Relaxed surfaces of CdMg11Zn12O24 (P-3m1)

Miller indices refer to the conventional cell with roughly a = 6.0 Å, c = 14.7 Å. A slab's termination, or an adsorbate's site, needn't be the most stable one. Unless it was free, the lattice is the bulk crystal's, which may come from another functional.

A (10-12) slab (3 Cd, 33 Mg, 72 O and 36 Zn atoms), relaxed in r2SCAN+rVV10 with the first 48 atoms held:
144
Lattice="6.0201 0 0 0 18.0003 0 0 0 25.1483" pbc="T T F"
O 0 5.935 11.44
Mg 1.503 1.414 11.527
Mg 4.517 1.414 11.527
O 0 2.888 11.511
O 3.01 2.875 11.485
Zn 1.515 4.402 11.513
Zn 4.505 4.402 11.513
Mg 1.505 7.43 11.54
Mg 4.515 7.43 11.54
O 0 8.896 11.516
O 0 14.908 11.525
O 3.01 14.91 11.529
Zn 1.505 16.43 11.54
Zn 4.515 16.43 11.54
O 3.01 5.964 11.564
O 3.01 8.925 11.641
Zn 1.495 10.458 11.567
Zn 4.525 10.458 11.567
O 0 11.986 11.596
O 3.01 11.972 11.57
Mg 1.507 13.447 11.553
Mg 4.513 13.447 11.553
O 0 17.951 11.552
O 3.01 17.953 11.556
O 1.494 1.353 13.626
O 4.526 1.353 13.626
Zn 3.01 2.859 13.622
Mg 0 17.896 13.648
Zn 0 2.882 13.653
O 1.579 4.352 13.668
O 4.441 4.352 13.668
Cd 0 5.92 13.665
Mg 3.01 5.92 13.665
O 1.579 7.489 13.662
O 4.441 7.489 13.662
Zn 0 8.958 13.677
Zn 3.01 8.981 13.709
O 1.494 10.487 13.705
O 4.526 10.487 13.705
Mg 0 11.945 13.683
Mg 3.01 11.939 13.675
O 1.507 13.402 13.651
O 4.513 13.402 13.651
Zn 0 14.92 13.665
Zn 3.01 14.92 13.665
O 1.507 16.439 13.679
O 4.513 16.439 13.679
Mg 3.01 17.902 13.655
O 3.01 8.977 7.079
O 0 5.915 7.217
O 0 11.979 7.217
Zn 1.504 1.441 7.335
Zn 4.516 1.441 7.335
O 0 2.945 7.298
O 3.01 2.946 7.286
Mg 1.506 4.432 7.315
Mg 4.514 4.432 7.315
O 3.01 5.936 7.273
Zn 1.495 7.44 7.292
Zn 4.525 7.44 7.292
O 0 8.969 7.313
Mg 1.492 10.49 7.294
Mg 4.528 10.49 7.294
O 3.01 11.954 7.297
Zn 1.502 13.471 7.34
Zn 4.519 13.471 7.34
O 0 14.977 7.317
O 3.01 14.966 7.311
Mg 1.505 16.454 7.34
Mg 4.515 16.454 7.34
O 0 17.934 7.277
O 3.01 17.933 7.279
O 1.503 1.453 9.444
O 4.517 1.453 9.444
Mg 0 2.919 9.408
Mg 3.01 2.912 9.399
O 1.515 4.377 9.384
O 4.505 4.377 9.384
Zn 0 5.892 9.367
Zn 3.01 5.912 9.403
O 1.437 7.382 9.429
O 4.583 7.382 9.429
Mg 0 8.945 9.411
Cd 3.01 8.958 9.368
O 1.421 10.522 9.398
O 4.599 10.522 9.398
Zn 0 12.009 9.421
Zn 3.01 11.983 9.423
Mg 0 14.955 9.428
Mg 3.01 14.951 9.426
O 1.507 16.415 9.41
O 4.513 16.415 9.41
Zn 0 17.937 9.415
Zn 3.01 17.937 9.418
O 1.505 13.496 9.462
O 4.515 13.496 9.462
O 0 17.872 15.738
O 3.01 17.867 15.748
Zn 1.516 1.4 15.788
Zn 4.504 1.4 15.788
O 0 2.941 15.814
O 3.01 2.9 15.777
Mg 1.524 4.386 15.817
Mg 4.496 4.386 15.817
O 3.01 5.876 15.758
Zn 1.511 7.431 15.815
Zn 4.509 7.431 15.815
O 0 8.952 15.807
O 3.01 8.967 15.834
Mg 1.504 10.433 15.797
Mg 4.517 10.433 15.797
O 0 11.896 15.762
O 3.01 11.893 15.755
Zn 1.506 13.414 15.783
Zn 4.514 13.414 15.783
O 0 14.936 15.789
O 3.01 14.936 15.79
Mg 1.502 16.405 15.772
Mg 4.518 16.405 15.772
O 0 5.891 15.893
Zn 3.01 17.846 17.843
O 1.438 1.309 17.946
O 4.582 1.309 17.946
Mg 0 2.882 17.865
O 1.45 4.466 17.949
O 4.57 4.466 17.949
Zn 3.01 5.949 17.87
Zn 0 5.954 17.937
Mg 0 8.929 17.879
Mg 3.01 8.937 17.892
O 1.502 10.412 17.908
O 4.518 10.412 17.908
Zn 0 11.909 17.867
Zn 3.01 11.91 17.863
O 1.506 13.41 17.922
O 4.514 13.41 17.922
Mg 0 14.88 17.856
Mg 3.01 14.883 17.857
O 1.508 16.353 17.885
O 4.512 16.353 17.885
Zn 0 17.827 17.865
O 1.515 7.456 17.951
O 4.505 7.456 17.951
Cd 3.01 2.884 18.198

A (01-12) slab (3 Cd, 33 Mg, 72 O and 36 Zn atoms), relaxed in r2SCAN+rVV10 with the first 56 atoms held:
144
Lattice="6.0201 0 0 0 18.0003 0 0 0 27.1292" pbc="T T F"
Mg 1.505 1.51 11.44
Mg 4.515 1.51 11.44
O 0 6.081 11.405
O 3.01 6.052 11.41
Zn 1.505 10.51 11.44
Zn 4.515 10.51 11.44
O 3.01 14.94 11.474
O 0 14.969 11.469
O 1.431 3.533 12.082
O 4.589 3.533 12.082
Mg 0 8.038 12.13
Mg 3.01 8.029 12.134
O 1.503 12.533 12.136
O 4.517 12.533 12.136
Zn 0 16.989 12.18
Zn 3.01 16.952 12.192
O 3.01 0.923 12.818
O 0 1.05 12.832
Zn 1.495 5.551 12.839
Zn 4.525 5.551 12.839
O 0 9.999 12.872
O 3.01 9.995 12.872
Mg 1.503 14.499 12.868
Mg 4.517 14.499 12.868
O 1.494 7.579 13.515
O 4.526 7.579 13.515
Mg 0 3.02 13.565
Cd 3.01 3.02 13.565
Zn 0 12.02 13.565
Zn 3.01 12.02 13.565
O 1.494 16.461 13.615
O 4.526 16.461 13.615
Zn 1.495 0.489 14.29
Zn 4.525 0.489 14.29
O 0 4.99 14.297
O 3.01 5.117 14.311
Mg 1.503 9.541 14.262
Mg 4.517 9.541 14.262
O 0 14.041 14.258
O 3.01 14.046 14.257
Zn 0 7.051 14.949
Zn 3.01 7.088 14.938
O 1.431 2.507 15.047
O 4.589 2.507 15.047
O 1.503 11.507 14.994
O 4.517 11.507 14.994
Mg 0 16.002 14.999
Mg 3.01 16.011 14.995
Mg 1.505 4.53 15.689
Mg 4.515 4.53 15.689
O 0 9.072 15.66
O 3.01 9.101 15.655
Zn 1.505 13.53 15.689
Zn 4.515 13.53 15.689
O 0 17.96 15.724
O 3.01 17.989 15.719
O 3.174 12.591 7.05
Mg 1.908 11.209 7.116
O 0.543 15.565 7.192
Mg 2.046 16.728 7.152
O 0.178 11.937 7.458
Zn 4.367 7.954 7.703
O 4.096 0.8 7.834
O 1.356 3.857 7.8
Zn 0.301 13.784 7.844
O 1.714 9.355 7.91
O 4.461 9.757 7.88
O 1.405 0.311 7.99
Mg 2.837 4.947 8.032
Mg 5.885 4.946 8.003
Cd 5.45 17.212 8.016
Zn 3.066 14.134 8.072
O 3.012 6.763 8.403
O 5.772 6.773 8.368
Mg 4.411 11.819 8.355
O 3.329 16.077 8.431
Zn 1.336 2.088 8.541
Zn 0.193 10.15 8.68
Zn 4.508 2.305 8.782
O 4.364 4.268 8.931
Mg 1.354 7.692 8.971
O 4.648 13.682 9.327
O 1.571 13.845 9.431
Mg 2.965 17.989 9.352
Zn 3.128 9.441 9.455
O 3.122 11.25 9.972
O 2.941 2.108 10.138
O 0.017 2.298 10.081
Mg 4.45 6.648 10.062
O 5.984 11.109 10.241
Zn 4.48 15.498 10.163
Zn 1.498 15.591 10.193
O 4.451 8.467 10.749
O 1.586 8.561 10.726
Mg 0.043 13.004 10.707
O 4.484 17.498 10.723
Zn 0.004 4.146 10.826
Mg 3 13.005 10.757
O 1.573 17.462 10.786
Zn 3.038 4.065 10.856
Zn 0.004 1.894 16.303
Zn 3.038 1.975 16.273
O 1.573 6.578 16.343
O 4.484 6.543 16.407
Mg 0.043 11.036 16.422
Mg 3 11.036 16.372
O 1.586 15.479 16.404
O 4.451 15.574 16.38
Zn 1.498 8.449 16.936
O 5.984 12.932 16.889
O 0.017 3.742 17.049
O 2.941 3.932 16.991
Zn 4.48 8.543 16.966
Mg 4.45 17.393 17.068
O 3.122 12.791 17.157
O 1.571 10.195 17.698
Zn 3.128 14.6 17.674
Mg 2.965 6.052 17.777
O 4.648 10.359 17.802
O 4.364 1.772 18.198
Mg 1.354 16.349 18.158
Zn 4.508 3.735 18.347
Zn 0.193 13.891 18.449
Zn 1.336 3.952 18.588
O 3.329 7.963 18.699
O 3.012 17.277 18.727
Mg 4.411 12.222 18.774
O 5.772 17.268 18.761
Mg 2.837 1.093 19.098
Mg 5.885 1.094 19.126
O 1.405 5.729 19.139
Cd 5.45 6.828 19.113
Zn 3.066 9.906 19.058
O 4.461 14.283 19.249
O 1.714 14.686 19.219
O 1.356 2.183 19.329
O 4.096 5.24 19.295
Zn 0.301 10.257 19.285
Zn 4.367 16.087 19.426
O 0.178 12.103 19.671
O 0.543 8.476 19.937
Mg 2.046 7.312 19.977
Mg 1.908 12.831 20.013
O 3.174 11.45 20.079

A (10-13) slab (3 Cd, 33 Mg, 72 O and 36 Zn atoms), relaxed in r2SCAN+rVV10 with the first 57 atoms held:
144
Lattice="6.0201 0 0 3.01 21.4456 0 0 0 25.8556" pbc="T T F"
Mg 3.01 7.939 10.935
Mg 6.02 7.944 10.943
Zn 4.505 18.705 10.989
Zn 7.535 18.705 10.989
O 1.516 9.373 11.202
O 4.504 9.373 11.202
O 3.01 20.197 11.319
O 6.02 20.188 11.291
Zn 6.02 10.849 11.497
Zn 3.01 10.866 11.532
Mg 1.507 0.191 11.568
Mg 4.513 0.191 11.568
O 3.01 1.63 11.833
O 6.02 1.629 11.829
O 4.589 12.303 11.838
O 7.451 12.303 11.838
Zn 1.505 3.118 12.146
Zn 4.515 3.118 12.146
Cd 3.01 13.841 12.146
Mg 6.02 13.841 12.146
O 3.01 4.607 12.463
O 6.02 4.606 12.458
O 4.589 15.379 12.453
O 7.451 15.379 12.453
Mg 1.503 6.045 12.724
Mg 4.517 6.045 12.724
Zn 3.01 16.817 12.76
Zn 6.02 16.833 12.795
O 3.01 7.486 12.972
O 6.02 7.494 13
O 4.504 18.309 13.089
O 7.536 18.309 13.089
Zn 1.515 8.978 13.303
Zn 4.505 8.978 13.303
Mg 6.02 19.738 13.349
Mg 3.01 19.743 13.357
O 6.02 10.495 13.535
O 4.517 21.178 13.614
O 7.523 21.178 13.614
O 3.01 10.498 13.662
Zn 3.01 1.217 13.929
Zn 6.02 1.217 13.929
Mg 4.515 11.94 13.929
Mg 7.525 11.94 13.929
O 1.507 2.702 14.244
O 4.513 2.702 14.244
O 6.02 13.382 14.196
O 3.01 13.385 14.324
Mg 3.01 4.141 14.51
Mg 6.02 4.137 14.502
Zn 4.525 14.902 14.556
Zn 7.515 14.902 14.556
O 1.494 5.57 14.769
O 4.526 5.57 14.769
O 3.01 16.386 14.858
O 6.02 16.394 14.886
Zn 3.01 7.047 15.063
O 6.02 0.113 7.034
Zn 1.401 1.319 7.452
Zn 4.619 1.319 7.452
O 3.01 2.477 7.641
O 6.02 2.812 7.784
Mg 1.488 4.113 8.074
Mg 4.532 4.113 8.074
Zn 3.01 15.124 8.071
Cd 6.02 17.728 8.213
O 3.01 5.451 8.26
O 6.02 5.563 8.295
O 4.394 16.345 8.299
O 7.646 16.345 8.299
Zn 1.501 6.959 8.625
Zn 4.519 6.959 8.625
Mg 3.01 17.795 8.708
Zn 3.01 20.645 8.84
O 3.01 8.365 8.86
O 6.02 8.419 8.887
O 4.48 19.238 8.902
O 7.561 19.238 8.902
Mg 1.51 9.838 9.19
Mg 4.51 9.838 9.19
Zn 6.02 20.548 9.292
O 3.01 11.245 9.437
O 6.02 11.288 9.371
O 1.539 0.689 9.486
O 4.481 0.689 9.486
O 3.01 14.097 9.719
Mg 3.01 2.078 9.786
Mg 6.02 2.102 9.806
Zn 4.569 12.726 9.775
Zn 7.471 12.726 9.775
O 1.521 3.557 10.062
O 4.499 3.557 10.062
O 6.02 14.217 10.137
Mg 4.618 15.8 10.285
Mg 7.423 15.8 10.285
Zn 3.01 5.031 10.385
Zn 6.02 5.037 10.385
O 1.506 6.506 10.7
O 4.514 6.506 10.7
O 3.01 17.145 10.683
O 6.02 17.232 10.706
Zn 6.02 7.097 15.076
Mg 4.512 17.831 15.12
Mg 7.529 17.831 15.12
O 1.524 8.467 15.448
O 4.496 8.467 15.448
O 3.01 19.27 15.372
O 6.02 19.261 15.371
Zn 4.511 20.732 15.695
Zn 7.529 20.732 15.695
Cd 6.02 10.101 15.849
O 3.01 0.779 15.977
O 6.02 0.802 16.013
O 4.475 11.641 16.037
O 7.565 11.641 16.037
Mg 3.01 10.155 16.062
Mg 1.459 2.19 16.342
Mg 4.561 2.19 16.342
Zn 3.01 13.08 16.349
Zn 6.02 13.071 16.289
O 6.02 3.787 16.544
O 3.01 3.642 16.696
O 4.523 14.507 16.659
O 7.517 14.507 16.659
Zn 1.462 5.119 16.82
Zn 4.558 5.119 16.82
Mg 6.02 15.949 16.893
Mg 3.01 15.954 16.88
O 3.01 6.367 17.192
O 4.512 17.371 17.191
O 7.528 17.371 17.191
O 6.02 6.748 17.306
Mg 1.664 7.857 17.412
Mg 4.356 7.857 17.412
Zn 6.02 18.801 17.435
Zn 3.01 18.839 17.451
O 3.01 9.156 17.781
O 4.502 20.244 17.777
O 7.538 20.244 17.777
Mg 3.01 0.139 17.985
Mg 6.02 0.326 18.082
O 1.56 1.562 18.326
O 4.46 1.562 18.326
Zn 3.01 2.72 18.511

A (10-11) slab (3 Cd, 33 Mg, 72 O and 36 Zn atoms), relaxed in r2SCAN+rVV10 with the first 60 atoms held:
144
Lattice="6.0201 0 0 3.01 15.5714 0 0 0 29.1489" pbc="T T F"
Zn 1.505 4.295 11.702
Zn 4.515 4.295 11.702
Cd 3.01 12.08 11.702
Mg 6.02 12.08 11.702
O 3.01 2.826 12.103
O 6.02 2.829 12.106
O 4.589 10.572 12.134
O 7.451 10.572 12.134
Mg 1.503 1.428 12.529
Mg 4.517 1.428 12.529
Zn 6.02 9.123 12.496
Zn 3.01 9.154 12.52
O 6.02 0.014 12.948
O 1.516 7.676 12.911
O 4.504 7.676 12.911
O 3.01 0.034 12.968
Mg 3.01 6.279 13.33
Mg 6.02 6.287 13.335
Zn 4.525 14.128 13.358
Zn 7.515 14.128 13.358
O 6.02 12.611 13.735
O 1.503 4.886 13.758
O 4.517 4.886 13.758
O 3.01 12.673 13.847
Zn 3.01 3.422 14.159
Zn 6.02 3.422 14.159
Mg 4.515 11.208 14.159
Mg 7.525 11.208 14.159
O 6.02 9.742 14.47
O 1.503 1.957 14.559
O 4.517 1.957 14.559
O 3.01 9.804 14.582
Mg 3.01 0.564 14.988
Mg 6.02 0.556 14.982
Zn 4.505 8.287 14.959
Zn 7.535 8.287 14.959
O 3.01 6.81 15.349
O 6.02 6.83 15.37
O 4.526 14.739 15.407
O 7.514 14.739 15.407
Mg 1.503 5.416 15.788
Mg 4.517 5.416 15.788
Zn 3.01 13.292 15.821
Zn 6.02 13.261 15.798
O 3.01 4.018 16.215
O 6.02 4.015 16.211
O 4.441 11.843 16.184
O 7.599 11.843 16.184
Zn 1.505 2.549 16.615
Zn 4.515 2.549 16.615
Mg 3.01 10.335 16.615
Cd 6.02 10.335 16.615
O 3.01 1.083 17.019
O 6.02 1.08 17.015
O 4.441 8.827 17.046
O 7.599 8.827 17.046
Zn 3.01 7.378 17.409
Zn 6.02 7.409 17.432
Mg 4.517 15.254 17.442
Mg 7.523 15.254 17.442
O 6.033 4.119 7.146
O 4.544 11.86 7.158
Zn 3.134 10.654 7.605
Zn 5.912 10.656 7.622
Mg 1.382 2.888 7.686
Mg 4.662 2.892 7.692
O 3.023 1.792 7.947
O 7.507 9.531 7.885
O 6.033 1.487 8.129
O 4.511 9.201 8.072
Zn 1.495 0.168 8.529
Zn 4.517 0.186 8.518
Mg 3.023 7.932 8.501
Mg 6.003 7.936 8.487
Zn 6.027 5.158 8.784
O 1.513 6.64 8.838
O 6.021 14.427 8.773
O 4.488 6.541 8.886
Mg 4.502 12.904 8.895
O 2.99 14.327 8.891
Zn 3.019 5.176 9.35
Mg 7.49 13.025 9.317
O 2.921 11.501 9.485
O 1.564 3.696 9.584
O 4.491 3.659 9.603
O 6.024 11.548 9.65
Mg 3.02 2.288 10.059
Mg 6.02 2.287 10.122
Zn 4.522 10.011 10.078
Zn 7.511 10.054 10.051
O 6.034 8.553 10.441
O 1.518 0.909 10.511
O 4.506 0.887 10.516
O 2.995 8.579 10.468
Mg 1.478 7.121 10.89
Mg 4.545 7.105 10.895
Zn 3.037 14.964 10.902
Zn 5.997 15.013 10.914
O 3.005 5.749 11.32
O 4.591 13.593 11.301
O 7.428 13.584 11.286
O 6.025 5.734 11.352
O 1.504 5.948 17.797
O 4.521 5.961 17.778
O 6.027 13.835 17.827
O 3.004 13.86 17.883
Mg 3.041 4.584 18.23
Mg 6 4.597 18.221
Zn 7.559 12.383 18.249
Zn 4.482 12.403 18.256
O 2.998 10.846 18.635
O 4.512 3.148 18.664
O 1.526 3.161 18.656
O 6.041 10.909 18.764
Zn 6.036 1.704 19.033
Zn 3.014 1.676 19.054
Mg 4.476 9.446 19.065
Mg 7.536 9.444 19.111
O 1.547 0.237 19.477
O 4.475 0.202 19.493
O 2.96 7.977 19.526
O 6.032 8.093 19.54
Zn 1.504 6.546 19.777
Mg 6.025 14.324 19.796
Mg 3.018 14.419 20.146
O 6.055 5.193 20.226
O 3.018 5.073 20.287
Zn 4.504 6.587 20.266
O 7.532 12.91 20.327
O 4.532 13.019 20.264
Mg 1.498 3.797 20.62
Mg 4.547 3.794 20.624
Zn 3.032 11.577 20.63
Zn 6.002 11.618 20.678
O 6.029 2.531 21.048
O 4.519 10.295 21.064
O 3.019 2.17 21.223
O 7.459 10.009 21.228
Mg 5.847 8.867 21.436
Zn 1.396 1.066 21.474
Zn 4.64 1.064 21.473
Cd 2.996 8.723 21.837
O 3.018 15.432 21.91
O 4.634 7.489 22.044

A (10-12) slab (5 Cd, 55 Mg, 120 O and 60 Zn atoms), relaxed in r2SCAN+rVV10 with the first 96 atoms held:
240
Lattice="6.0201 0 0 0 18.0003 0 0 0 33.6478" pbc="T T F"
O 1.494 1.353 13.626
O 4.526 1.353 13.626
Zn 3.01 2.859 13.622
Mg 0 17.896 13.648
Zn 0 2.882 13.653
O 1.579 4.352 13.668
O 4.441 4.352 13.668
Cd 0 5.92 13.665
Mg 3.01 5.92 13.665
O 1.579 7.489 13.662
O 4.441 7.489 13.662
Zn 0 8.958 13.677
Zn 3.01 8.981 13.709
O 1.494 10.487 13.705
O 4.526 10.487 13.705
Mg 0 11.945 13.683
Mg 3.01 11.939 13.675
O 1.507 13.402 13.651
O 4.513 13.402 13.651
Zn 0 14.92 13.665
Zn 3.01 14.92 13.665
O 1.507 16.439 13.679
O 4.513 16.439 13.679
Mg 3.01 17.902 13.655
O 3.01 2.915 15.689
O 0 17.855 15.735
Zn 1.495 1.382 15.763
Zn 4.525 1.382 15.763
O 0 2.944 15.814
Mg 1.505 4.41 15.79
Mg 4.515 4.41 15.79
O 3.01 5.876 15.766
Zn 1.515 7.438 15.817
Zn 4.505 7.438 15.817
O 0 8.952 15.82
O 3.01 8.966 15.845
Mg 1.503 10.427 15.803
Mg 4.517 10.427 15.803
O 0 11.89 15.779
O 3.01 11.888 15.774
Zn 1.505 13.41 15.79
Zn 4.515 13.41 15.79
O 0 14.932 15.806
O 3.01 14.931 15.801
Mg 1.507 16.394 15.777
Mg 4.513 16.394 15.777
O 3.01 17.869 15.76
O 0 5.905 15.891
O 1.431 1.331 17.918
O 4.589 1.331 17.918
Mg 0 2.9 17.915
Cd 3.01 2.9 17.915
O 1.431 4.469 17.911
O 4.589 4.469 17.911
Zn 3.01 5.938 17.927
Mg 0 8.919 17.925
Mg 3.01 8.925 17.932
O 1.503 10.382 17.9
O 4.517 10.382 17.9
Zn 0 11.9 17.915
Zn 3.01 11.9 17.915
O 1.503 13.418 17.929
O 4.517 13.418 17.929
Mg 0 14.882 17.905
Mg 3.01 14.876 17.897
O 1.516 16.334 17.875
O 4.504 16.334 17.875
Zn 0 17.839 17.871
Zn 3.01 17.862 17.903
Zn 0 5.961 17.958
O 1.516 7.467 17.954
O 4.504 7.467 17.954
O 0 17.896 19.939
Mg 1.505 1.39 20.04
Mg 4.515 1.39 20.04
O 0 2.856 20.016
O 0 8.868 20.024
O 3.01 8.87 20.028
Zn 1.505 10.39 20.04
Zn 4.515 10.39 20.04
Mg 1.503 13.374 20.026
Mg 4.517 13.374 20.026
O 0 14.849 20.01
O 3.01 14.835 19.984
Zn 1.515 16.363 20.013
Zn 4.505 16.363 20.013
O 3.01 2.885 20.14
Zn 1.495 4.418 20.067
Zn 4.525 4.418 20.067
O 0 5.946 20.095
O 3.01 5.932 20.069
Mg 1.507 7.407 20.053
Mg 4.513 7.407 20.053
O 0 11.911 20.051
O 3.01 11.912 20.055
O 3.01 17.924 20.064
O 3.01 8.977 7.066
O 0 5.914 7.216
O 0 11.982 7.207
Zn 1.504 1.441 7.34
Zn 4.517 1.441 7.34
O 0 2.944 7.302
O 3.01 2.945 7.29
Mg 1.506 4.43 7.317
Mg 4.514 4.43 7.317
O 3.01 5.936 7.273
Zn 1.493 7.439 7.287
Zn 4.527 7.439 7.287
O 0 8.968 7.304
Mg 1.491 10.491 7.284
Mg 4.529 10.491 7.284
O 3.01 11.956 7.29
Zn 1.501 13.473 7.336
Zn 4.519 13.473 7.336
O 0 14.979 7.317
O 3.01 14.967 7.312
Mg 1.505 16.454 7.343
Mg 4.515 16.454 7.343
O 0 17.935 7.282
O 3.01 17.933 7.284
Cd 3.01 8.962 9.349
Mg 0 2.92 9.413
Mg 3.01 2.914 9.404
O 1.514 4.377 9.386
O 4.506 4.377 9.386
Zn 0 5.894 9.365
Zn 3.01 5.913 9.402
O 1.437 7.386 9.425
O 4.583 7.386 9.425
Mg 0 8.949 9.403
O 1.42 10.524 9.384
O 4.6 10.524 9.384
Zn 0 12.008 9.409
Zn 3.01 11.981 9.416
Mg 3.01 14.949 9.428
Mg 0 14.955 9.43
O 1.507 16.413 9.413
O 4.513 16.413 9.413
Zn 0 17.936 9.419
Zn 3.01 17.936 9.421
O 1.503 1.454 9.451
O 4.517 1.454 9.451
O 1.503 13.496 9.462
O 4.517 13.496 9.462
O 0 5.939 11.434
Mg 1.503 1.413 11.533
Mg 4.517 1.413 11.533
O 0 2.895 11.521
O 3.01 2.881 11.493
Zn 1.514 4.408 11.517
Zn 4.506 4.408 11.517
Mg 1.509 7.442 11.534
Mg 4.511 7.442 11.534
O 0 8.909 11.515
O 0 14.91 11.533
O 3.01 14.905 11.531
Zn 1.507 16.426 11.545
Zn 4.513 16.426 11.545
O 0 17.943 11.549
O 3.01 5.964 11.559
O 3.01 8.941 11.613
Zn 1.494 10.46 11.561
Zn 4.526 10.46 11.561
O 0 11.974 11.589
O 3.01 11.963 11.559
Mg 1.503 13.439 11.554
Mg 4.517 13.439 11.554
O 3.01 17.946 11.556
O 1.508 7.369 22.148
O 4.512 7.369 22.148
O 1.498 13.328 22.14
O 4.522 13.328 22.14
O 1.574 1.442 22.169
O 4.446 1.442 22.169
Zn 0 2.912 22.169
Zn 3.01 2.933 22.202
O 1.493 4.441 22.19
O 4.527 4.441 22.19
Mg 0 5.906 22.172
Mg 3.01 5.899 22.164
Zn 0 8.886 22.155
Zn 3.01 8.887 22.157
O 1.505 10.402 22.172
O 4.515 10.402 22.172
Mg 0 11.871 22.157
Mg 3.01 11.87 22.154
Zn 0 14.84 22.162
Zn 3.01 14.815 22.16
O 1.583 16.296 22.186
O 4.437 16.296 22.186
Cd 0 17.862 22.176
Mg 3.01 17.869 22.171
O 3.01 5.852 24.245
O 0 11.833 24.242
O 3.01 11.828 24.25
Zn 1.511 1.391 24.316
Zn 4.509 1.391 24.316
O 0 2.913 24.302
O 3.01 2.928 24.328
Mg 1.503 4.392 24.288
Mg 4.517 4.392 24.288
O 0 5.855 24.251
Zn 1.506 7.375 24.276
Zn 4.514 7.375 24.276
O 0 8.898 24.284
O 3.01 8.899 24.284
Mg 1.502 10.365 24.269
Mg 4.518 10.365 24.269
Zn 1.515 13.36 24.305
Zn 4.505 13.36 24.305
O 0 14.899 24.332
O 3.01 14.859 24.304
Mg 1.523 16.345 24.333
Mg 4.497 16.345 24.333
O 3.01 17.834 24.265
O 0 17.848 24.401
Zn 3.01 11.803 26.348
Mg 0 2.892 26.374
Mg 3.01 2.9 26.387
O 1.502 4.374 26.4
O 4.518 4.374 26.4
Zn 0 5.869 26.359
Zn 3.01 5.87 26.354
O 1.506 7.37 26.414
O 4.514 7.37 26.414
Mg 0 8.839 26.35
Mg 3.01 8.842 26.351
O 1.508 10.311 26.384
O 4.512 10.311 26.384
Zn 0 11.784 26.372
Mg 0 14.842 26.38
Zn 0 17.917 26.444
Zn 3.01 17.911 26.376
O 1.515 1.419 26.451
O 4.505 1.419 26.451
O 1.439 13.266 26.458
O 4.581 13.266 26.458
O 1.45 16.427 26.463
O 4.57 16.427 26.463
Cd 3.01 14.845 26.715
